Relaxed structures from a DFT study of a vacancy of N next to a vacancy of Si in Si3N4 (P63/m)

They can include metastable forms and reference structures, such as a clean host or a free molecule. Learned potentials proposed many of the starting structures, and made any amorphous part.

A periodic cell (N95Si71, charge -3), relaxed in DD-r2SCAN (24.8% exact exchange):
166
Lattice="0 -13.1054 0 11.3496 -6.5527 0 -3.7832 6.5527 11.5686" pbc="T T T"
N 8.579 -15.263 0.724
Si 5.345 -14.612 0.726
Si 9.984 -14.242 0.735
N 5.131 -12.925 0.713
N 1.362 -11.153 0.724
N 8.933 -11.139 0.718
Si -0.205 -10.436 0.728
N 0.014 -8.732 0.729
N 4.774 -8.665 0.706
N 7.564 -8.725 0.718
Si 1.609 -8.067 0.742
Si 9.131 -8.062 0.723
Si 6.198 -7.708 0.721
N 1.41 -6.35 0.723
N 8.983 -6.336 0.718
N 5.154 -4.618 0.729
Si 3.576 -3.91 0.731
N 3.765 -2.204 0.724
N 0.977 -2.144 0.731
Si 2.394 -1.154 0.731
Si 7.327 -10.461 0.777
N 6.392 -10.839 2.026
N 0.003 -4.357 2.123
N 10.329 -17.472 2.17
Si 7.768 -15.756 2.173
N 6.183 -15.073 2.169
N 2.356 -13.318 2.172
N 9.96 -13.306 2.163
Si 5.195 -11.909 2.169
Si 2.192 -11.594 2.179
Si 9.712 -11.558 2.23
N 3.746 -10.927 2.185
Si 4.071 -9.243 2.185
N 2.456 -8.51 2.181
N 9.91 -8.513 2.183
N 6.233 -6.778 2.172
Si 1.35 -5.392 2.169
Si 8.947 -5.404 2.175
Si 6 -5.072 2.176
N 2.776 -4.405 2.172
N 7.569 -4.363 2.167
Si 0.151 -2.658 2.179
N 8.58 -15.262 3.616
Si 5.353 -14.584 3.616
Si 9.98 -14.224 3.617
N 5.161 -12.895 3.616
N 1.334 -11.163 3.617
N 9.005 -11.084 3.616
Si -0.217 -10.427 3.618
N 0.01 -8.725 3.619
N 4.891 -8.699 3.616
Si 1.609 -8.062 3.617
Si 8.951 -8.129 3.614
Si 6.407 -7.793 3.615
N 1.393 -6.342 3.616
N 8.99 -6.34 3.615
N 5.157 -4.616 3.613
Si 3.581 -3.904 3.613
N 0.978 -2.156 3.614
N 3.772 -2.194 3.614
Si 2.389 -1.159 3.615
Si 4.069 -9.243 5.048
Si -1.637 -5.005 5.003
N -1.439 -1.961 5.044
Si 5.194 -11.909 5.062
Si 2.19 -11.595 5.054
N 3.744 -10.927 5.052
N 2.454 -8.511 5.053
N -1.39 -6.753 5.072
N 6.233 -6.779 5.056
Si 1.352 -5.392 5.064
Si 8.947 -5.405 5.054
Si 6 -5.072 5.051
N 0.004 -4.357 5.106
N 2.777 -4.405 5.053
N 7.57 -4.364 5.061
Si 0.153 -2.658 5.05
Si 7.769 -2.651 5.059
N 6.185 -1.966 5.062
N 2.355 -0.212 5.058
N -1.021 2.186 5.068
N 6.392 -10.84 5.202
N 8.581 -15.266 6.509
N 5.128 -12.923 6.519
N 1.357 -11.153 6.511
N 8.934 -11.14 6.514
Si 7.328 -10.463 6.451
Si -0.208 -10.435 6.51
N 0.012 -8.732 6.511
N 4.772 -8.665 6.526
N 7.564 -8.727 6.508
Si 1.606 -8.065 6.493
Si 9.132 -8.066 6.505
Si -1.367 -7.689 6.5
Si 6.199 -7.708 6.508
N 1.409 -6.35 6.509
N 8.986 -6.338 6.511
N 5.158 -4.617 6.497
Si 3.578 -3.91 6.494
N 3.767 -2.203 6.501
N 0.977 -2.142 6.497
Si 5.345 -1.505 6.504
Si 2.395 -1.154 6.498
Si 5.184 -11.943 7.93
Si -1.593 -5.033 7.937
N 2.777 -4.395 7.94
N 7.572 -4.364 7.947
Si 0.2 -2.66 7.948
N 6.192 -1.965 7.95
N 2.372 -0.206 7.948
Si 2.21 1.513 7.947
N 3.789 -10.913 7.954
N 6.575 -10.941 7.99
Si 3.992 -9.204 7.952
N 2.406 -8.517 7.96
N -1.398 -6.757 7.959
N 6.179 -6.756 7.96
Si 1.374 -5.404 7.957
Si 5.991 -5.045 7.952
N 0.002 -4.367 7.968
Si 7.772 -2.655 7.95
N -1.374 -1.954 7.956
Si -2.404 1.153 7.952
N -1.013 2.175 7.96
Si 7.369 -10.449 9.403
N -0.005 -8.736 9.406
N 4.788 -8.702 9.406
N 7.567 -8.735 9.41
Si 1.579 -8.056 9.402
Si -1.379 -7.696 9.402
Si 6.195 -7.7 9.404
N 1.4 -6.344 9.404
N -2.398 -4.588 9.41
N 5.166 -4.588 9.39
Si 3.583 -3.897 9.391
N 1.007 -2.157 9.392
N 3.784 -2.182 9.383
Si -2.203 -1.512 9.402
Si 5.362 -1.5 9.394
Si 2.409 -1.151 9.393
N -2.377 0.208 9.399
N 5.185 0.215 9.397
N 1.372 1.96 9.399
Si -0.206 2.663 9.404
N -2.776 4.391 9.402
Si 5.167 -11.949 10.841
N 3.786 -10.915 10.846
N 2.402 -8.524 10.849
N 6.173 -6.756 10.846
N 2.793 -4.389 10.806
N 7.566 -4.366 10.83
Si 0.213 -2.656 10.849
Si 7.762 -2.658 10.85
N -1.37 -1.961 10.844
N 6.191 -1.951 10.84
N 2.39 -0.203 10.835
Si -2.416 1.149 10.849
Si 2.207 1.508 10.845
N -1.01 2.158 10.847
N 6.557 -10.928 10.855
Si 3.988 -9.206 10.85
N -1.411 -6.761 10.85
Si 1.402 -5.393 10.87
Si -1.569 -5.038 10.853
Si 5.97 -5.034 10.865
N 0.011 -4.363 10.856

A periodic cell (N95Si71, net moment 1 μB), relaxed in r2SCAN:
166
Lattice="0 -13.173 0 11.4081 -6.5865 0 -3.8027 6.5865 11.6245" pbc="T T T"
N 8.622 -15.344 0.728
Si 5.392 -14.706 0.719
Si 10.027 -14.338 0.717
N 5.175 -12.981 0.707
N 1.363 -11.204 0.721
N 9.003 -11.205 0.723
Si -0.219 -10.495 0.721
Si 7.418 -10.501 0.715
N 0.004 -8.781 0.723
N 4.842 -8.798 0.716
Si 1.6 -8.108 0.722
Si 9.178 -8.093 0.727
N 1.418 -6.381 0.725
N 9.044 -6.375 0.726
N 5.18 -4.567 0.721
Si 3.604 -3.906 0.725
N 1.034 -2.181 0.715
N 3.797 -2.186 0.731
Si 2.43 -1.145 0.72
N 7.619 -8.805 0.814
Si 6.219 -7.716 0.801
Si 5.1 -12.049 2.148
Si 9.855 -11.675 2.142
N 6.595 -11.109 2.147
N 6.266 -6.746 2.105
Si 8.936 -5.389 2.148
N 10.375 -17.573 2.174
Si 7.809 -15.833 2.183
N 6.235 -15.105 2.18
N 2.385 -13.369 2.179
N 10.007 -13.384 2.177
Si 2.189 -11.64 2.178
N 3.78 -10.973 2.158
Si 4.038 -9.237 2.182
N 2.437 -8.546 2.173
N 10.091 -8.539 2.17
Si 1.417 -5.447 2.179
Si 6.003 -5.133 2.186
N 0.018 -4.406 2.188
N 2.777 -4.386 2.182
N 7.589 -4.357 2.193
Si 0.274 -2.716 2.155
N 8.62 -15.317 3.634
Si 5.392 -14.702 3.633
Si 10.039 -14.335 3.632
N 5.204 -12.958 3.632
N 1.354 -11.205 3.635
N 8.995 -11.229 3.63
Si 7.336 -11.103 3.63
Si -0.231 -10.492 3.634
N 4.87 -8.959 3.633
N 0.009 -8.78 3.633
Si 1.611 -8.114 3.632
Si 9.748 -7.822 3.633
N 1.422 -6.386 3.632
N 9.075 -6.328 3.635
N 5.183 -4.591 3.634
Si 3.618 -3.916 3.634
N 3.795 -2.185 3.634
N 1.002 -2.15 3.632
Si 2.432 -1.139 3.634
Si 5.1 -12.049 5.116
Si 2.189 -11.642 5.095
N 6.595 -11.109 5.113
N 3.78 -10.974 5.108
Si 4.039 -9.237 5.085
N 2.438 -8.545 5.091
N -1.402 -6.796 5.088
Si 1.416 -5.447 5.085
Si 8.938 -5.388 5.122
Si -1.553 -5.087 5.117
Si 6.004 -5.132 5.082
N 0.018 -4.406 5.073
N 2.778 -4.388 5.086
N 7.59 -4.356 5.078
Si 0.274 -2.715 5.108
Si 7.809 -2.659 5.084
N -1.317 -1.952 5.096
N 6.234 -1.933 5.087
N 2.386 -0.197 5.087
N -1.033 2.188 5.094
N 6.265 -6.746 5.162
N 8.621 -15.34 6.541
N 9 -11.203 6.535
Si -0.216 -10.495 6.547
Si 7.414 -10.498 6.544
N 0.005 -8.779 6.541
N 7.618 -8.803 6.45
Si 1.602 -8.107 6.542
Si 9.177 -8.091 6.54
Si -1.379 -7.75 6.547
Si 6.218 -7.716 6.465
N 1.415 -6.381 6.539
N 9.044 -6.374 6.544
N 5.182 -4.566 6.547
Si 3.605 -3.908 6.544
N 1.035 -2.183 6.547
N 3.797 -2.189 6.538
Si 5.391 -1.535 6.548
Si 2.43 -1.146 6.548
N 5.177 -12.984 6.556
N 1.364 -11.206 6.55
N 4.843 -8.8 6.55
Si 5.178 -12.022 8.001
N 3.801 -10.985 8.002
N 6.596 -11.012 7.981
Si 4.024 -9.266 7.991
N 2.434 -8.559 7.993
N -1.407 -6.794 7.994
N 6.199 -6.819 8.001
Si 1.389 -5.43 7.99
Si -1.584 -5.073 8.001
Si 6.012 -5.099 7.966
N 0.002 -4.393 7.98
N 2.783 -4.407 7.994
N 7.607 -4.401 7.992
Si 0.209 -2.677 7.998
Si 7.813 -2.686 7.989
N -1.38 -1.974 7.979
N 6.234 -1.968 7.998
N 2.389 -0.21 7.995
Si -2.417 1.157 8.002
Si 2.208 1.515 8.007
N -1.021 2.186 8.001
Si 7.395 -10.5 9.44
N 0.003 -8.78 9.449
N 7.609 -8.789 9.429
Si 1.598 -8.108 9.443
Si 6.219 -7.751 9.435
Si -1.381 -7.747 9.446
N 1.411 -6.381 9.438
N -2.428 -4.618 9.442
N 5.185 -4.628 9.438
Si 3.604 -3.922 9.442
N 1.018 -2.188 9.44
Si -2.209 -1.523 9.443
Si 5.394 -1.525 9.45
N -2.381 0.202 9.449
N 5.222 0.2 9.448
N -2.787 4.411 9.442
N 4.825 -8.782 9.454
N 3.806 -2.205 9.458
Si 2.419 -1.161 9.455
N 1.376 1.962 9.457
Si -0.201 2.672 9.453
Si 5.182 -12.019 10.894
N 3.8 -10.99 10.908
N 6.584 -10.994 10.891
Si 4.011 -9.275 10.901
N 2.434 -8.55 10.896
N -1.418 -6.789 10.895
N 6.203 -6.801 10.897
Si 1.379 -5.432 10.886
Si -1.593 -5.064 10.896
Si 6.023 -5.081 10.877
N -0.001 -4.395 10.887
N 2.796 -4.425 10.903
N 7.61 -4.394 10.902
Si 0.22 -2.675 10.902
Si 7.814 -2.678 10.89
N -1.372 -1.977 10.893
N 6.227 -1.975 10.912
N 2.397 -0.233 10.89
Si -2.411 1.156 10.897
Si 2.205 1.489 10.925
N -1.022 2.186 10.901

A periodic cell (N95Si71, charge -1), relaxed in r2SCAN:
166
Lattice="0 -13.173 0 11.4081 -6.5865 0 -3.8027 6.5865 11.6245" pbc="T T T"
N 8.753 -15.331 0.742
Si 5.409 -14.725 0.717
Si 10.064 -14.171 0.72
N 5.246 -12.995 0.725
N 8.987 -11.144 0.725
N 1.539 -10.845 0.732
Si 7.404 -10.451 0.723
Si 1.619 -9.053 0.715
N 4.869 -8.788 0.729
N 7.633 -8.733 0.73
N 0.404 -7.832 0.719
Si 6.238 -7.718 0.727
N 1.13 -6.498 0.724
N 5.193 -4.599 0.738
Si 3.58 -3.945 0.734
N 1.026 -2.181 0.733
N 3.794 -2.212 0.727
Si 2.42 -1.143 0.724
Si 9.231 -8.037 0.755
N 9.141 -6.308 0.803
Si 7.863 -15.82 2.172
N 6.254 -15.156 2.172
N 2.361 -13.337 2.152
N 9.892 -13.312 2.215
Si 5.224 -12.047 2.181
Si 2.224 -11.586 2.168
Si 9.787 -11.597 2.195
N 3.862 -11.01 2.218
N 6.606 -10.99 2.175
Si 4.086 -9.3 2.199
N 2.468 -8.704 2.198
N 10.045 -8.552 2.201
N 6.208 -6.771 2.182
Si 1.303 -5.511 2.183
Si 6.074 -5.041 2.174
N 2.752 -4.504 2.159
N -0.012 -4.384 2.2
N 7.686 -4.363 2.193
Si 0.215 -2.675 2.185
Si 9.147 -5.34 2.271
Si -0.363 -10.604 3.544
N -0.072 -8.856 3.481
Si 5.397 -14.717 3.626
Si 10.006 -14.32 3.619
N 5.228 -12.991 3.638
N 1.299 -11.232 3.599
Si 7.384 -10.484 3.644
N 4.841 -8.752 3.648
N 7.605 -8.772 3.637
Si 1.553 -8.193 3.57
Si 6.236 -7.722 3.634
N 1.359 -6.454 3.63
N 5.194 -4.6 3.615
Si 3.579 -3.943 3.603
N 1.025 -2.177 3.633
N 3.788 -2.21 3.592
Si 2.414 -1.139 3.611
N 8.614 -15.34 3.652
N 8.976 -11.159 3.659
Si 9.201 -8.107 3.65
N 9.021 -6.39 3.672
Si 5.166 -12.023 5.09
Si 2.166 -11.651 5.063
N 3.772 -10.983 5.066
N 6.569 -10.996 5.084
Si 3.991 -9.263 5.078
N 2.385 -8.59 5.06
N -1.402 -6.798 5.084
N 6.194 -6.783 5.087
Si 1.377 -5.469 5.073
Si 8.973 -5.444 5.12
Si -1.589 -5.066 5.09
Si 6.007 -5.06 5.08
N 0.011 -4.405 5.077
N 2.786 -4.446 5.063
N 7.598 -4.394 5.1
Si 0.214 -2.684 5.086
Si 7.806 -2.679 5.096
N -1.372 -1.982 5.103
N 6.217 -1.984 5.092
N 2.386 -0.204 5.071
N -1.042 2.165 5.115
N 8.612 -15.342 6.546
N 5.198 -12.964 6.548
N 1.36 -11.208 6.536
N 8.983 -11.206 6.535
Si -0.223 -10.504 6.543
Si 7.389 -10.508 6.544
N -0.016 -8.787 6.524
N 7.597 -8.786 6.539
N 4.796 -8.75 6.527
Si 1.58 -8.124 6.526
Si -1.391 -7.74 6.543
Si 6.215 -7.743 6.536
N 1.413 -6.397 6.536
N 5.17 -4.61 6.528
Si 3.583 -3.917 6.522
N 1.021 -2.182 6.534
N 3.793 -2.198 6.523
Si 5.387 -1.514 6.546
Si 2.416 -1.15 6.53
Si 9.194 -8.118 6.558
N 9.003 -6.394 6.564
Si 5.198 -12.01 8.023
N 3.801 -10.975 7.995
N 6.597 -10.997 7.979
Si 4.007 -9.261 7.99
N 2.407 -8.584 7.981
N -1.403 -6.789 7.998
N 6.186 -6.782 7.979
Si 1.382 -5.445 7.99
Si -1.599 -5.057 8
Si 6.01 -5.058 7.981
N 0.006 -4.398 7.985
N 2.779 -4.413 7.98
N 7.607 -4.39 7.998
Si 0.213 -2.679 7.991
Si 7.81 -2.669 8.003
N -1.371 -1.973 8.005
N 6.227 -1.964 8
N 2.385 -0.197 7.98
Si -2.426 1.144 8.01
Si 2.209 1.529 7.99
N -1.026 2.171 8.009
N 4.81 -8.734 9.425
Si 6.217 -7.726 9.44
N 1.438 -6.405 9.441
N -2.421 -4.588 9.436
N 5.175 -4.567 9.416
Si 3.586 -3.893 9.429
N 1.053 -2.176 9.425
N 3.804 -2.185 9.441
Si 2.437 -1.134 9.439
Si 7.354 -10.5 9.506
N -0.011 -8.787 9.485
N 7.599 -8.761 9.477
Si 1.608 -8.135 9.456
Si -1.387 -7.718 9.464
Si -2.208 -1.552 9.483
Si 5.392 -1.496 9.459
N -2.403 0.179 9.452
N 5.18 0.205 9.467
N 1.368 1.975 9.451
Si -0.23 2.654 9.473
N -2.782 4.422 9.453
N 6.524 -10.904 10.846
Si 5.276 -11.949 10.927
N 3.807 -10.982 10.934
Si 4.096 -9.287 10.907
N 2.472 -8.576 10.907
N -1.446 -6.744 10.923
N 6.093 -6.723 10.855
Si 1.422 -5.458 10.896
Si -1.589 -4.991 10.896
Si 5.987 -5.01 10.878
N 0.06 -4.422 10.871
N 2.804 -4.401 10.896
N 7.593 -4.371 10.881
Si 0.289 -2.714 10.875
Si 7.812 -2.659 10.904
N -1.323 -2.101 10.871
N 6.236 -1.943 10.915
N 2.384 -0.193 10.897
Si -2.493 1.097 10.901
Si 2.227 1.537 10.904
N -1.045 2.1 10.931

A periodic cell (N95Si71, charge -3), relaxed in r2SCAN:
166
Lattice="0 -13.173 0 11.4081 -6.5865 0 -3.8027 6.5865 11.6245" pbc="T T T"
N 8.623 -15.341 0.727
Si 5.373 -14.687 0.729
Si 10.035 -14.316 0.738
N 5.159 -12.992 0.717
N 1.368 -11.21 0.728
N 8.979 -11.197 0.723
Si -0.206 -10.49 0.732
N 0.014 -8.777 0.733
N 7.603 -8.771 0.724
N 4.798 -8.71 0.71
Si 1.616 -8.109 0.745
Si 9.178 -8.104 0.727
Si 6.23 -7.747 0.725
N 1.418 -6.383 0.726
N 9.03 -6.369 0.722
N 5.18 -4.641 0.732
Si 3.594 -3.93 0.735
N 0.983 -2.154 0.735
N 3.784 -2.215 0.728
Si 2.407 -1.159 0.734
Si 7.364 -10.516 0.782
N 6.429 -10.893 2.042
N 0.003 -4.38 2.134
N 10.383 -17.563 2.181
Si 7.808 -15.837 2.183
N 6.215 -15.15 2.179
N 2.368 -13.386 2.183
N 10.011 -13.375 2.174
Si 5.224 -11.97 2.179
Si 2.204 -11.654 2.189
Si 9.761 -11.618 2.243
N 3.767 -10.984 2.195
Si 4.09 -9.291 2.195
N 2.468 -8.554 2.191
N 9.965 -8.555 2.193
N 6.262 -6.812 2.182
Si 1.358 -5.42 2.18
Si 8.994 -5.432 2.186
Si 6.03 -5.097 2.187
N 2.79 -4.428 2.182
N 7.608 -4.386 2.177
Si 0.154 -2.672 2.189
N 8.624 -15.34 3.634
Si 5.381 -14.658 3.633
Si 10.031 -14.299 3.635
N 5.19 -12.961 3.633
N 1.341 -11.221 3.635
N 9.045 -11.142 3.634
Si -0.218 -10.481 3.636
N 0.01 -8.771 3.636
N 4.912 -8.74 3.634
Si 9 -8.172 3.632
Si 1.617 -8.103 3.634
Si 6.438 -7.832 3.632
N 1.401 -6.375 3.633
N 9.039 -6.373 3.632
N 5.183 -4.639 3.631
Si 3.599 -3.923 3.631
N 0.985 -2.167 3.632
N 3.792 -2.204 3.631
Si 2.402 -1.165 3.632
Si 9.762 -11.618 5.025
Si 5.223 -11.969 5.087
Si 2.202 -11.654 5.079
N 3.765 -10.983 5.077
Si 4.089 -9.29 5.073
N 2.466 -8.555 5.078
N -1.398 -6.788 5.096
N 6.262 -6.812 5.081
Si 1.359 -5.42 5.088
Si 8.993 -5.433 5.078
Si 6.03 -5.097 5.076
N 0.004 -4.38 5.13
N 2.791 -4.428 5.078
N 7.609 -4.386 5.085
Si 0.155 -2.672 5.075
Si 7.808 -2.665 5.084
N -1.442 -1.969 5.07
N 6.217 -1.975 5.087
N 2.368 -0.213 5.082
N -1.026 2.196 5.093
N 6.428 -10.894 5.221
N 8.625 -15.344 6.541
N 1.364 -11.211 6.542
N 8.98 -11.198 6.544
Si -0.209 -10.489 6.541
Si 7.365 -10.518 6.481
N 0.012 -8.777 6.543
N 7.603 -8.772 6.536
Si 1.614 -8.106 6.524
Si 9.179 -8.108 6.536
Si -1.375 -7.729 6.532
Si 6.231 -7.748 6.539
N 1.416 -6.383 6.54
N 9.033 -6.371 6.542
N 5.183 -4.64 6.529
Si 3.596 -3.93 6.526
N 0.983 -2.153 6.528
N 3.786 -2.214 6.533
Si 5.373 -1.513 6.536
Si 2.408 -1.16 6.53
N 5.156 -12.99 6.551
N 4.797 -8.709 6.557
Si 5.211 -12.004 7.969
N 3.809 -10.97 7.993
N 6.609 -10.997 8.028
Si 4.012 -9.252 7.99
N 2.419 -8.561 7.998
N -1.406 -6.792 7.997
N 6.21 -6.791 7.998
Si 1.381 -5.432 7.995
Si -1.602 -5.059 7.974
Si 6.021 -5.071 7.991
N 0.002 -4.39 8.006
N 2.791 -4.418 7.978
N 7.611 -4.387 7.985
Si 0.201 -2.674 7.986
Si 7.812 -2.669 7.989
N -1.381 -1.964 7.994
N 6.224 -1.975 7.989
N 2.384 -0.207 7.987
Si -2.417 1.159 7.99
Si 2.221 1.521 7.985
N -1.018 2.185 7.998
Si 7.407 -10.504 9.449
Si 1.587 -8.097 9.447
Si -1.386 -7.736 9.447
Si 6.227 -7.74 9.45
N 1.408 -6.377 9.449
N 5.192 -4.613 9.436
Si 3.601 -3.918 9.437
N 1.013 -2.167 9.438
N 3.803 -2.193 9.429
Si -2.214 -1.52 9.448
Si 5.389 -1.508 9.44
Si 2.421 -1.157 9.439
N -2.389 0.209 9.444
N 5.213 0.215 9.443
N 1.378 1.97 9.444
Si -0.207 2.677 9.45
N -2.79 4.414 9.447
N -0.005 -8.781 9.452
N 7.606 -8.78 9.454
N 4.812 -8.746 9.451
N -2.411 -4.612 9.455
Si 5.194 -12.011 10.894
N 3.806 -10.972 10.898
N 6.591 -10.985 10.907
Si 4.009 -9.253 10.903
N 2.415 -8.567 10.901
N -1.418 -6.795 10.902
N 6.205 -6.79 10.899
Si 1.41 -5.421 10.922
Si -1.578 -5.064 10.905
Si 6 -5.06 10.918
N 0.011 -4.385 10.908
N 2.807 -4.412 10.859
N 7.605 -4.389 10.883
Si 0.214 -2.669 10.901
Si 7.802 -2.672 10.902
N -1.377 -1.971 10.896
N 6.224 -1.961 10.893
N 2.401 -0.204 10.888
Si -2.428 1.154 10.902
Si 2.218 1.515 10.897
N -1.016 2.168 10.899
